Relaxed structures from a DFT study of gaseous Ru(Me-amd)(CO); name: carbonyl(N,N'-dimethylacetamidinato)ruthenium

They can include metastable forms and fragments. An ion may have rearranged or come apart. Learned potentials proposed many of the starting structures.

The neutral form of Ru(Me-amd)(CO) (5 C, 9 H, 2 N, 1 O and 1 Ru atoms, doublet), relaxed in ωB97X-D3(BJ):
18
pbc="F F F"
Ru -1.331 0.407 1.668
C -1.404 -1.472 -0.889
N -0.874 -0.373 -0.127
C 0.338 0.165 -0.211
C 1.328 -0.075 -1.317
N 0.567 0.957 0.826
C 1.783 1.721 0.96
H -1.212 -2.444 -0.397
H -2.494 -1.358 -0.983
H -0.983 -1.512 -1.907
H 1.662 0.886 -1.736
H 0.908 -0.685 -2.125
H 2.218 -0.587 -0.917
H 1.894 2.486 0.168
H 1.776 2.252 1.923
H 2.69 1.088 0.942
C -2.937 -0.438 1.987
O -3.928 -1.017 2.134

The cation of Ru(Me-amd)(CO) (5 C, 9 H, 2 N, 1 O and 1 Ru atoms, charge +1, triplet), relaxed in ωB97X-D3(BJ):
18
pbc="F F F"
Ru -0.795 -0.45 1.863
C -1.571 -1.104 -1.081
N -0.778 -0.504 -0.025
C 0.366 0.24 -0.213
C 0.929 0.563 -1.555
N 0.802 0.579 0.967
C 1.992 1.377 1.219
H -1.001 -1.894 -1.598
H -2.473 -1.552 -0.646
H -1.878 -0.343 -1.815
H 0.224 1.203 -2.11
H 1.072 -0.359 -2.138
H 1.888 1.087 -1.47
H 1.902 2.375 0.76
H 2.115 1.506 2.301
H 2.892 0.88 0.826
C -2.377 -1.494 2.259
O -3.308 -2.11 2.455

The anion of Ru(Me-amd)(CO) (5 C, 9 H, 2 N, 1 O and 1 Ru atoms, charge -1, triplet), relaxed in ωB97X-D3(BJ):
18
pbc="F F F"
Ru -1.504 0.344 1.712
C -1.215 -1.51 -1.216
N -0.882 -0.506 -0.243
C 0.282 0.124 -0.225
C 1.39 -0.103 -1.236
N 0.416 0.977 0.78
C 1.637 1.706 0.982
H -0.537 -2.389 -1.198
H -2.227 -1.884 -0.998
H -1.23 -1.127 -2.259
H 1.706 0.856 -1.677
H 1.082 -0.777 -2.047
H 2.272 -0.538 -0.738
H 1.899 2.374 0.133
H 1.53 2.348 1.871
H 2.52 1.054 1.161
C -3.056 -0.26 2.395
O -4.081 -0.689 2.802
